Relaxed structures: Fm-3m Al(111) on I4/mmm NbGa3(112)

4 cells of Al(111) on 1 of NbGa3(112), with [1-21] along [11-1]; the film is strained by +4.7% and −5.0% in the plane and +0.6% along its normal. The learned potential PET-MAD placed the film on the substrate, for up to three pairs of terminations. DFT then relaxed up to 6 Å on each side of the interface, with the rest of the substrate held and the rest of the film rigid, and the same atoms of each slab alone.

The interface (Al24Ga18Nb6), relaxed in r2SCAN+rVV10:
48
Lattice="5.1008 0 0 0 5.3442 0 0 0 40.32" pbc="T T F"
Ga 3.213 5.339 7.357
Ga 0.658 1.387 7.711
Ga 0.656 3.962 7.717
Nb 3.236 2.669 7.88
Ga 2.072 1.311 9.993
Ga 4.693 2.669 10.029
Ga 2.073 4.025 9.995
Nb 4.6 5.342 10.016
Ga 0.901 0 12.306
Ga 3.452 1.336 12.306
Nb 0.901 2.672 12.306
Ga 3.452 4.008 12.306
Nb 2.291 0 14.577
Ga 4.851 1.337 14.578
Ga 2.313 2.672 14.592
Ga 4.851 4.007 14.578
Ga 3.664 0 16.848
Ga 1.136 1.339 16.866
Nb 3.691 2.672 16.886
Ga 1.136 4.005 16.866
Nb 5.053 0 19.09
Ga 2.536 1.328 19.168
Ga 2.536 4.016 19.169
Ga 0.024 2.672 19.288
Al 1.659 0 21.474
Al 4.258 1.32 21.494
Al 4.258 4.026 21.495
Al 1.828 2.672 21.574
Al 3.45 0.001 23.802
Al 0.889 1.331 23.792
Al 3.465 2.673 23.811
Al 0.889 4.015 23.792
Al 0.036 0.001 26.091
Al 2.587 1.337 26.091
Al 0.036 2.673 26.091
Al 2.587 4.009 26.091
Al 1.737 0.001 28.402
Al 4.287 1.337 28.402
Al 1.737 2.673 28.402
Al 4.287 4.009 28.402
Al 0.818 1.331 30.7
Al 3.368 2.667 30.7
Al 0.818 4.003 30.7
Al 3.368 5.34 30.7
Al 2.473 1.323 33.024
Al 5.023 2.659 33.024
Al 2.473 3.995 33.024
Al 5.023 5.331 33.024

The strained slab of Fm-3m Al(111) alone (Al24), relaxed in r2SCAN+rVV10:
24
Lattice="5.1008 0 0 0 5.3442 0 0 0 25.6" pbc="T T F"
Al 1.762 0.001 7.072
Al 4.312 1.337 7.072
Al 1.762 2.673 7.072
Al 4.312 4.009 7.072
Al 3.436 0.002 9.395
Al 0.885 1.338 9.395
Al 3.436 2.674 9.395
Al 0.885 4.01 9.395
Al 5.096 0.003 11.644
Al 2.545 1.339 11.644
Al 5.096 2.675 11.644
Al 2.545 4.011 11.644
Al 1.695 0.003 13.955
Al 4.245 1.339 13.955
Al 1.695 2.675 13.955
Al 4.245 4.011 13.955
Al 0.776 1.333 16.253
Al 3.327 2.669 16.253
Al 0.776 4.005 16.253
Al 3.327 5.341 16.253
Al 2.431 1.325 18.576
Al 4.981 2.661 18.576
Al 2.431 3.997 18.576
Al 4.981 5.333 18.576
